Relaxed structures: amorphous H50B20N18C12 at 1.810 g/cm³

A learned potential made each cell by melting and quenching, and DFT then relaxed it at 0 K.

A cell of the glass, at a fixed density (B31C19H77N28), relaxed in r2SCAN+rVV10:
155
Lattice="9.823 0 0 0 9.823 0 0 0 9.823" pbc="T T T"
H 0.054 4.274 0.036
C 7.737 8.809 0.023
C 1.115 0.813 0.108
N 4.031 5.172 0.097
C 6.202 8.84 0.132
H 6.105 1.406 0.197
H 5.874 7.799 0.168
H 1.627 8.486 0.179
N 7.006 1.849 0.337
C 2.053 9.474 0.362
N 5.971 4.097 0.485
H 9.743 6.703 0.648
H 7.611 1.167 0.786
H 0.426 0.937 0.954
C 0.381 4.626 1.015
H 1.463 4.756 0.999
H 5.835 6.34 1.026
B 5.188 5.322 1.116
H 9.576 8.699 1.128
H 4.477 9.492 1.12
H 3.56 1.685 1.185
C 2.666 2.302 1.247
H 8.395 5.768 1.249
B 6.829 3.142 1.252
C 9.474 5.902 1.341
C 8.516 8.833 1.317
H 2.985 3.329 1.43
C 5.532 9.382 1.393
H 2.4 9.477 1.391
H 7.939 3.537 1.469
H 3.552 7.34 1.62
H 5.851 0.565 1.68
H 0.165 3.835 1.735
H 8.42 9.775 1.851
H 8.198 8.043 1.989
H 2.086 1.976 2.102
H 5.925 7.493 2.244
H 1.212 8.003 2.2
H 9.698 6.262 2.344
N 4.766 5.031 2.532
H 2.506 5.223 2.596
H 6.943 6.091 2.619
N 3.398 7.287 2.642
C 5.677 8.49 2.59
H 4.264 1.844 2.688
N 6.236 2.893 2.737
H 3.384 0.371 2.97
H 7.752 1.108 3.008
B 3.522 5.708 3.03
B 1.947 7.508 2.977
H 0.214 2.104 3.06
H 8.517 4.418 3.084
B 5.287 1.873 3.24
H 6.532 8.78 3.194
H 7.063 2.92 3.333
B 5.286 4.026 3.3
B 4.336 8.3 3.348
C 7.394 6.202 3.596
H 8.012 7.095 3.581
H 1.507 1.115 3.688
H 2.569 3.297 3.666
N 3.495 9.58 3.779
C 0.871 1.971 3.924
H 8.79 0.142 4.042
C 7.946 0.817 4.039
H 1.065 4.114 4.018
C 8.187 4.973 3.962
H 9.637 8.38 3.99
H 2.567 9.186 3.967
C 1.652 3.224 4.242
H 6.594 6.377 4.315
N 1.568 7.317 4.285
N 5.457 1.128 4.485
H 8.26 1.732 4.542
H 9.079 5.21 4.537
H 4.758 7.805 4.499
H 7.582 4.33 4.594
N 3.519 5.757 4.575
B 6.657 0.285 4.723
N 4.943 3.697 4.661
H 4.249 6.454 4.747
H 0.259 1.684 4.767
C 0.271 7.755 4.766
H 9.45 6.885 4.889
B 4.056 0.552 5.015
H 1.674 9.771 5.245
H 1.913 3.279 5.304
B 2.247 6.379 5.261
B 5.619 2.575 5.402
B 4.116 4.643 5.385
H 9.085 3.403 5.491
N 6.56 8.914 5.51
H 6.837 2.797 5.576
H 1.447 5.513 5.572
B 5.27 8.248 5.753
N 4.186 9.229 6.083
H 6.549 5.298 6.194
B 7.725 8.456 6.219
B 0.299 8.568 6.16
N 1.586 9.462 6.212
B 3.665 1.656 6.278
N 8.858 9.335 6.378
C 8.803 3.637 6.522
N 4.921 2.229 6.616
H 8.686 4.713 6.577
N 2.676 7.108 6.585
N 3.918 4.893 6.743
N 5.257 7.114 6.741
B 2.849 8.64 6.704
N 7.776 7.139 6.814
B 8.831 0.796 6.937
B 1.491 0.958 6.944
B 7.54 2.823 6.949
B 6.535 6.245 6.927
H 4.601 9.697 6.89
N 0.249 1.575 7.074
B 0.187 3.015 7.24
N 2.71 1.585 7.334
B 3.883 6.314 7.265
N 7.64 1.419 7.431
N 0.34 7.606 7.413
H 3.938 4.191 7.453
B 8.916 6.77 7.526
B 1.638 6.882 7.626
H 5.324 7.711 7.571
H 1.097 3.652 7.664
B 5.283 2.744 7.866
H 2.896 8.857 7.881
H 6.164 9.511 7.882
N 6.647 3.309 8.078
H 0.269 8.218 8.239
H 8.971 5.87 8.293
N 6.373 5.827 8.431
B 2.945 2.204 8.609
H 5.357 5.901 8.619
H 4.598 8.864 8.584
B 7.616 2.213 8.751
N 1.97 6.28 8.797
C 5.509 9.442 8.75
H 5.141 0.632 8.917
N 4.249 2.793 8.865
H 8.718 2.661 9.032
B 6.839 4.505 9.036
B 3.483 6.304 9.036
H 6.787 6.556 9.005
H 0.478 0.614 9.069
H 8.087 9.599 9.177
H 8.008 7.882 9.326
H 7.98 4.606 9.352
H 1.308 6.147 9.542
H 2.927 9.555 9.542
H 1.19 2.924 9.653
B 4.579 3.92 9.722
H 3.773 7.359 9.655
C 1.903 2.115 9.782

A cell of the glass, at a fixed density (B31C19H79N28), relaxed in r2SCAN+rVV10:
157
Lattice="9.8293 0 0 0 9.8293 0 0 0 9.8293" pbc="T T T"
B 0.515 3.112 0.014
N 7.534 0.706 0.119
N 5.494 8.925 0.077
B 8.601 9.296 0.142
B 5.668 2.993 0.216
C 8.032 5.529 0.186
N 4.507 3.763 0.27
N 3.25 8.031 0.338
H 5.687 7.984 0.403
B 4.087 9.326 0.439
H 7.32 4.748 0.476
B 3.982 6.624 0.605
H 7.701 6.441 0.713
B 9.41 5.115 0.821
H 0.281 7.072 0.856
H 0.998 8.658 0.908
N 2.907 5.618 1.001
H 2.524 8.094 1.042
H 2.543 0.806 1.176
H 0.438 2.856 1.183
H 4.109 1.555 1.276
C 3.591 0.605 1.376
B 7.221 1.409 1.366
N 6.48 2.626 1.367
B 3.57 4.176 1.415
N 8.9 8.714 1.435
H 2.641 3.426 1.5
H 4.835 6.772 1.467
C 0.315 8 1.461
H 2.359 5.919 1.803
H 0.859 1.409 2.102
H 6.377 5.206 2.05
C 9.517 4.852 2.321
H 3.667 0.265 2.412
H 5.493 0.761 2.543
H 9.005 3.899 2.463
H 4.11 4.298 2.477
B 8.012 9.024 2.497
H 0.714 4.705 2.642
C 7.563 0.677 2.704
B 6.316 3.215 2.684
H 1.938 7.496 2.808
C 0.868 7.728 2.839
N 6.413 4.643 2.889
H 9.001 5.556 2.963
H 7.835 7.014 3.017
H 1.762 0.243 3.065
C 1.204 1.166 3.107
H 8.355 1.161 3.288
H 3.058 2.281 3.262
H 0.375 6.906 3.346
N 7.472 7.931 3.255
C 6.211 0.891 3.367
H 1.628 3.239 3.404
H 4.797 6.637 3.384
H 3.155 5.403 3.545
H 0.788 8.61 3.465
H 0.321 0.976 3.711
C 2.051 2.283 3.675
N 6.098 2.305 3.767
B 6.211 8.021 3.855
H 1.559 4.998 4.133
B 6.034 5.225 4.106
N 5.53 6.643 4.106
H 8.324 3.089 4.28
B 5.579 9.597 4.257
C 2.537 5.35 4.438
N 4.172 0.113 4.475
H 4.009 1.106 4.537
H 9.765 4.088 4.481
H 8.086 5.691 4.593
H 2.122 2.268 4.768
H 9.302 8.482 4.816
C 9.19 3.283 4.906
N 3.476 7.683 4.885
B 3.174 9.075 4.913
H 9.811 2.401 4.982
H 2.953 4.528 5.027
B 5.738 2.79 5.06
B 2.442 6.735 5.154
H 9.276 0.328 5.348
C 5.908 4.317 5.347
H 9.377 6.633 5.341
B 4.771 7.143 5.379
H 1.615 0.571 5.456
C 8.411 6.17 5.509
N 1.916 9.44 5.463
H 6.238 9.812 5.544
C 9.008 9.145 5.618
H 7.961 1.738 5.677
H 7.93 9.089 5.736
H 6.905 4.218 5.81
H 7.667 6.898 5.832
H 8.869 3.542 5.903
H 0.934 4.624 5.882
H 5.502 7.952 5.899
N 5.292 1.983 6.141
N 1.582 7.111 6.228
H 8.528 5.4 6.252
H 3.208 1.07 6.394
B 6.188 0.884 6.533
B 5.01 4.722 6.516
B 1.427 8.552 6.518
N 4.531 6.113 6.559
C 7.618 1.499 6.672
H 1.11 2.403 6.725
H 3.526 5.982 6.694
N 9.726 8.773 6.833
C 1.237 4.709 6.907
H 3.766 8.305 6.942
H 2.182 4.171 7.004
B 4.33 2.512 7.073
H 9.433 7.841 7.12
H 8.404 0.94 7.161
N 3.178 1.678 7.205
H 7.486 2.436 7.21
B 1.489 6.177 7.304
H 6.174 8.918 7.307
H 0.725 0.892 7.364
N 4.475 3.899 7.536
H 0.527 4.124 7.467
B 1.842 2.11 7.615
H 6.047 7.176 7.774
N 5.886 9.788 7.779
B 4.9 6.843 7.87
N 3.988 8.057 7.908
H 2.522 9.776 7.933
H 9.209 2.914 7.97
H 7.161 5.991 8.034
H 8.109 8.41 8.044
N 1.862 9.005 8.035
B 0.51 9.71 7.998
H 8.287 4.677 8.068
H 8.88 6.319 8.191
C 8.076 5.647 8.505
B 4.711 9.209 8.514
N 1.898 6.574 8.616
B 2.608 7.874 8.715
H 0.305 4.941 8.817
B 4.126 4.471 8.867
H 2.781 4.553 8.907
H 3.901 0.222 9.003
H 6.048 2.583 8.984
C 8.995 2.772 9.03
N 7.705 8.448 8.969
C 1.724 2.365 9.138
N 4.668 5.977 9.122
N 9.589 0.185 9.182
H 7.393 7.527 9.226
B 6.663 9.582 9.153
B 8.759 1.312 9.266
H 8.076 3.287 9.281
H 1.63 1.345 9.525
H 2.709 2.635 9.512
H 5.593 5.713 9.46
B 2.039 5.442 9.587
N 0.677 4.77 9.743

A cell of the glass, at a fixed density (B31C18H77N28), relaxed in r2SCAN+rVV10:
154
Lattice="9.7847 0 0 0 9.7847 0 0 0 9.7847" pbc="T T T"
H 9.073 0.544 0.219
C 5.494 5.227 0.245
N 3.136 6.109 0.235
B 2.08 8.955 0.168
N 2.598 0.483 0.296
B 4.606 6.548 0.425
C 8.146 0.069 0.533
H 5.363 2.104 0.602
H 1.631 4.48 0.59
H 6.512 5.332 0.607
H 7.231 7.589 0.622
N 5.249 9.612 0.558
H 5.105 4.346 0.74
H 4.217 9.711 0.67
B 2.652 4.953 0.931
H 7.745 2.019 0.974
N 0.912 2.12 1.045
B 9.221 4.507 0.978
N 8.738 5.847 0.986
B 5.806 1.131 1.113
N 7.368 1.108 1.235
H 5.502 8.83 1.175
B 2.13 1.455 1.263
H 8.437 9.111 1.278
H 0.973 7.413 1.371
H 4.776 7.112 1.503
C 1.462 8.382 1.5
H 6.314 7.033 1.784
H 0.677 9.074 1.838
H 6.82 3.673 1.894
N 3.307 4.33 2.058
H 3.571 8.503 2.132
B 0.265 2.633 2.208
N 9.374 3.813 2.234
B 8.235 6.419 2.193
N 7.151 7.346 2.279
H 4.076 4.913 2.378
N 2.817 1.802 2.467
C 2.589 8.31 2.557
N 5.606 1.139 2.679
H 6.381 5.117 2.745
B 7.14 1.038 2.782
H 3.307 1.061 2.95
B 3.289 3.116 2.858
C 6.91 4.17 2.862
H 9.773 0.747 3.038
H 5.197 2 3.039
H 2.674 7.319 2.997
H 5.153 0.33 3.107
H 7.646 2.001 3.287
B 8.477 4.305 3.33
N 0.199 1.678 3.4
H 5.528 8.372 3.426
H 2.439 9.018 3.372
H 8.463 9.32 3.444
N 8.751 5.89 3.525
B 6.736 8.141 3.469
H 6.326 3.6 3.564
N 7.482 9.568 3.575
H 1.384 4.454 3.684
H 1.14 1.548 3.798
H 0.134 8.529 3.77
H 4.188 5.69 4.011
N 4.042 3.137 4.076
H 4.528 4.017 4.139
B 0.286 6.345 4.051
H 2.406 5.816 4.175
C 1.432 5.352 4.281
B 9.041 2.145 4.511
N 8.834 3.531 4.606
C 0.425 7.823 4.552
H 5.765 5.322 4.732
B 7.93 6.317 4.739
N 7.175 7.495 4.745
H 6.758 2.38 4.783
H 1.433 8.076 4.844
C 4.801 5.789 4.908
B 7.356 0.213 5.047
H 4.993 6.846 4.963
H 1.977 0.254 5.1
B 4.615 2.271 5.086
H 1.519 2.824 5.071
H 3.548 8.538 5.227
H 1.358 5.055 5.333
H 9.566 8.007 5.413
C 8.577 1.081 5.525
C 6.045 2.644 5.554
H 9.384 0.353 5.686
N 4.075 1.088 5.653
H 6.225 3.701 5.738
B 8.757 4.246 5.806
B 2.56 1.004 5.857
N 8.142 5.526 5.877
N 6.269 9.489 5.862
C 1.77 2.401 6.044
B 6.675 8.021 5.984
C 4.121 5.24 6.137
H 3.055 5.359 6.06
H 2.591 7.329 6.085
C 3.381 8.066 6.196
H 4.33 4.189 6.298
B 5.041 0.249 6.376
H 6.336 2.108 6.446
H 2.493 3.153 6.399
H 4.284 7.506 6.413
H 8.324 1.532 6.479
H 2.395 0.289 7.045
H 6.309 5.004 7.021
H 4.464 5.741 7.038
B 0.637 2.608 7.092
N 9.44 3.763 7.051
B 7.235 5.79 7.081
N 6.687 7.224 7.116
H 8.708 8.559 7.057
H 0.281 4.567 7.227
H 1.016 6.204 7.228
B 3.133 8.986 7.449
H 2.222 4.923 7.581
H 8.921 0.436 7.678
H 6.479 3.192 7.776
N 4.559 9.736 7.802
C 8.748 9.195 7.938
C 1.587 5.692 8.011
H 4.362 0.898 8.134
H 3.068 2.418 8.076
H 1.316 8.208 8.113
H 4.468 7.28 8.218
N 0.697 1.935 8.324
H 7.51 1.85 8.327
H 1.242 1.088 8.354
H 4.805 2.783 8.363
C 7.276 2.914 8.448
B 8.503 3.941 8.364
H 3.604 4.063 8.394
N 7.966 5.383 8.397
B 6.443 7.662 8.473
H 9.635 8.887 8.491
C 3.779 3.022 8.628
C 2.301 8.233 8.603
H 0.91 5.18 8.689
B 2.402 6.673 8.914
B 5.426 9.047 8.905
H 5.491 4.99 8.962
H 7.14 5.202 8.963
H 9.641 6.913 8.973
N 5.028 7.539 9.021
B 7.627 9.008 9.024
H 2.932 0.913 9.232
B 8.601 6.461 9.347
H 6.856 3.044 9.446
N 7.541 7.536 9.442
B 0.377 2.574 9.568
N 9.369 3.727 9.572
H 3.651 2.895 9.699

A cell of the glass, at a fixed density (B31C19H77N28), relaxed in r2SCAN+rVV10:
155
Lattice="9.823 0 0 0 9.823 0 0 0 9.823" pbc="T T T"
H 7.322 0.3 0.143
H 6.616 2.66 0.086
B 2.605 4.256 0.228
B 7.986 4.991 0.188
B 9.167 8.903 0.187
N 1.591 3.227 0.349
N 8.686 6.234 0.387
H 0.649 3.574 0.497
H 2.093 8.412 0.46
N 3.113 1.307 0.642
C 4.086 3.962 0.595
H 6.017 5.478 0.624
H 1.875 6.301 0.65
C 4.622 8.883 0.595
H 4.342 7.867 0.88
B 1.853 1.915 0.973
H 4.488 4.885 0.985
H 5.611 9.08 1.001
H 6.415 3.98 1.073
N 6.762 4.942 1.07
B 3.572 0.069 1.184
H 9.536 1.574 1.318
H 4.239 3.184 1.341
B 8.413 7.181 1.411
H 0.736 0.178 1.461
H 6.238 1.661 1.472
H 9.509 3.926 1.607
H 6.278 7.409 1.646
C 0.677 1.226 1.697
C 9.337 8.356 1.658
H 7.997 3.114 1.92
H 3.347 5.847 1.945
H 0.536 8.063 1.875
H 1.272 5.457 2.214
N 7.099 7.08 2.16
H 2.755 8.425 2.208
H 5.293 0.499 2.393
C 6.16 1.143 2.428
C 8.802 3.682 2.39
H 8.953 9.028 2.426
N 2.982 9.386 2.447
H 7.039 0.497 2.528
H 2.61 4.074 2.521
B 6.989 5.533 2.536
H 2.096 0.031 2.609
H 4.242 7.113 2.697
H 0.673 1.32 2.782
C 3.598 6.26 2.918
H 9.292 2.978 3.044
N 1.048 6.06 2.989
H 7.123 7.642 3.015
H 2.62 2.397 3.082
C 8.391 4.943 3.12
H 1.154 3.359 3.224
C 2.23 3.403 3.275
H 5.066 2.664 3.435
N 5.899 5.19 3.463
B 9.584 5.894 3.544
H 8.622 0.985 3.634
C 5.976 2.084 3.582
B 2.236 6.712 3.592
H 6.802 2.784 3.65
B 4.524 5.265 3.701
H 5.47 9.037 3.684
H 6.296 4.55 4.131
H 8.081 4.616 4.119
B 3.347 9.179 4.107
H 1.305 8.488 4.23
N 2.232 8.08 4.28
H 4.856 7.618 4.432
H 7.332 8.695 4.41
H 0.851 0.346 4.469
H 5.903 1.552 4.535
C 4.803 8.709 4.489
N 2.969 0.721 4.637
B 2.827 3.711 4.647
C 8.704 0.975 4.725
H 3.847 1.232 4.736
H 9.739 2.897 4.8
N 4.053 4.376 4.785
N 9.386 6.577 4.771
H 9.557 8.856 4.879
C 0.017 0.062 5.116
H 7.749 0.622 5.093
H 8.004 2.952 5.086
H 6.769 7.173 5.057
H 8.458 6.511 5.155
C 8.901 2.361 5.252
C 7.036 8.2 5.341
B 2.237 7.066 5.459
H 2.677 0.61 5.6
H 1.585 2.389 5.622
H 3.255 6.46 5.557
B 0.617 6.548 5.734
H 0.816 4.87 5.824
N 2.235 3.133 5.869
B 4.905 3.932 5.876
H 8.715 4.55 5.917
H 7.987 8.17 5.872
B 5.68 8.965 5.889
H 5.432 5.795 5.967
N 5.919 4.927 6.212
H 9.099 2.33 6.318
C 0.568 0.141 6.545
N 6.003 0.547 6.473
H 1.524 9.44 6.542
N 4.603 2.774 6.637
B 1.461 4.267 6.674
H 0.855 1.172 6.774
N 8.364 4.72 6.848
B 3.211 2.664 6.91
B 7.063 5.248 6.943
H 3.299 9.583 6.924
H 7.311 2.807 6.992
N 4.967 8.1 7.047
H 2.354 4.992 7.09
N 0.442 6.927 7.125
B 1.755 7.371 7.053
H 7.348 7.277 7.175
B 7.124 0.751 7.266
B 5.46 1.747 7.348
B 3.646 8.529 7.302
H 7.849 8.658 7.414
N 6.983 2.193 7.73
N 6.857 6.568 7.732
N 0.607 3.667 7.751
H 9.561 6.848 7.835
B 5.397 7.02 7.797
B 9.589 9.533 7.813
B 9.122 4.142 7.927
C 8.055 9.572 7.956
N 2.667 2.244 8.133
N 2.66 7.773 8.165
B 1.275 2.608 8.563
N 4.532 6.229 8.616
H 7.355 6.569 8.631
N 4.846 1.332 8.651
B 3.152 6.523 8.793
H 2.348 9.794 8.84
H 0.565 1.68 8.864
H 4.831 5.298 8.863
H 1.233 5.568 9.02
N 0.343 8.937 9.003
B 3.562 1.608 9.075
B 7.545 2.626 9.128
N 8.256 4.005 9.106
B 1.83 8.783 9.168
H 5.499 0.968 9.326
H 4.731 8.925 9.341
C 7.753 9.275 9.432
H 8.368 1.832 9.511
H 4.673 3.636 9.548
H 7.009 8.474 9.531
C 2.147 5.67 9.614
H 9.6 6.344 9.785

A cell of the glass, at a fixed density (B31C19H79N28), relaxed in r2SCAN+rVV10:
157
Lattice="9.8293 0 0 0 9.8293 0 0 0 9.8293" pbc="T T T"
H 7.514 0.76 0.08
N 9.825 0.769 0.104
C 3.349 8.186 0.073
N 4.808 2.706 0.205
C 9.134 5.99 0.444
H 8.06 6.19 0.368
B 9.325 9.283 0.385
H 2.298 1.482 0.536
B 3.422 3.326 0.473
C 9.306 4.5 0.459
B 5.498 6.791 0.464
H 9.412 1.528 0.616
N 6.482 7.909 0.553
H 2.428 8.495 0.561
H 4.912 9.565 0.603
H 1.279 2.886 0.658
H 6.995 2.943 0.743
H 0.505 4.265 0.698
B 3.003 5.916 0.796
H 4.718 4.867 0.944
N 3.974 7.116 0.879
C 2.221 2.473 0.985
B 5.912 2.622 1.097
H 5.901 5.854 1.118
H 8.632 4.031 1.18
N 3.738 4.663 1.202
H 9.405 6.421 1.408
H 6.306 0.991 1.544
N 8.514 9.002 1.517
H 1.289 6.956 1.578
B 7.433 8.031 1.554
H 8.264 1.883 1.678
H 2.097 0.049 1.779
H 3.789 1.076 1.776
N 1.976 6.271 1.863
H 2.15 2.316 2.054
H 5.327 8.958 2.347
B 5.683 1.543 2.436
B 3.483 7.135 2.396
H 1.078 8.628 2.429
C 8.703 1.526 2.603
H 7.931 6.305 2.625
N 4.269 1.08 2.669
H 9.74 1.859 2.684
B 3.877 4.72 2.72
C 1.931 9.268 2.662
B 8.657 9.786 2.703
H 0.335 3.503 2.828
C 7.321 7.19 2.824
H 6.3 6.825 2.935
B 5.861 3.178 3.038
H 2.444 4.407 2.99
B 1.604 5.308 2.96
N 6.818 4.251 3.107
H 9.234 4.796 3.114
C 3.17 8.495 3.113
B 4.516 9.401 3.11
N 4.171 6.053 3.166
N 0.343 4.42 3.256
H 1.593 0.134 3.432
N 4.385 3.519 3.428
H 0.129 7.191 3.532
H 2.42 2.244 3.572
B 3.612 2.131 3.677
N 6.347 1.845 3.787
B 7.835 1.913 3.819
N 8.557 9.15 4.006
B 6.816 5.113 4.052
H 4.479 6.22 4.113
B 7.828 7.904 4.083
H 2.981 8.184 4.144
H 0.719 1.549 4.447
H 4.488 3.848 4.397
N 1.549 5.905 4.385
H 6.207 9.028 4.393
C 0.658 7.062 4.474
N 5.314 9.493 4.496
H 1.205 7.981 4.662
B 0.848 4.523 4.799
H 2.457 6.115 4.773
H 2.898 9.727 4.878
B 5.512 1.175 4.955
N 8.549 2.013 5.008
H 1.719 3.715 4.978
C 4.044 1.716 5.122
C 9.816 1.306 5.214
H 4.837 8.978 5.233
B 9.093 9.74 5.223
H 9.753 6.907 5.253
N 7.431 7.38 5.342
H 5.404 3.923 5.431
B 6.822 6.073 5.412
C 3.141 0.634 5.632
H 8.681 5.109 5.637
H 3.583 7.392 5.633
H 3.98 2.555 5.818
H 2.208 1.07 5.94
H 8.114 2.247 5.878
C 9.599 4.614 5.949
H 0.405 1.634 6.165
H 7.086 3.327 6.247
H 9.338 3.59 6.199
H 2.861 5.156 6.217
H 7.033 0.525 6.337
N 6.228 1.158 6.33
H 3.554 0.083 6.484
B 5.886 4.14 6.494
N 8.675 9.162 6.46
N 6.375 5.516 6.612
C 3.189 7.231 6.642
B 7.763 8.034 6.573
H 2.17 7.616 6.674
H 4.352 5.52 6.938
H 5.552 0.72 6.96
H 2.155 2.516 6.979
C 3.303 5.763 7.016
B 6.656 2.493 7.12
H 9.723 7.203 7.113
H 1.278 9.784 7.102
B 0.354 5.177 7.253
H 3.789 7.899 7.267
H 8.969 9.623 7.308
N 5.491 3.266 7.594
H 8.732 1.82 7.749
H 2.63 0.723 7.849
N 0.163 6.486 7.772
N 7.263 7.531 7.762
B 2.056 3.249 7.893
N 1.305 4.443 8.015
B 6.715 6.133 7.954
C 1.714 0.198 8.071
C 7.755 2.083 8.17
B 2.623 5.029 8.275
H 4.81 6.942 8.284
H 7.276 9.801 8.366
H 0.286 8.694 8.468
H 0.86 2.316 8.633
H 7.417 5.364 8.575
H 7.691 7.9 8.594
H 1.96 9.097 8.55
B 4.667 3.169 8.68
N 3.258 3.685 8.731
H 4.823 9.221 8.709
H 7.924 2.913 8.847
H 4.908 5.414 8.79
N 5.392 6.305 8.817
C 7.138 0.905 8.907
B 0.837 1.142 8.903
H 6.066 1.049 9.012
H 3.024 7.732 8.966
B 9.682 6.869 9.114
H 9.108 4.08 9.308
N 9.692 8.285 9.281
H 2.527 5.86 9.438
H 3.649 0.455 9.455
H 6.478 8.59 9.645
C 4.227 9.384 9.614
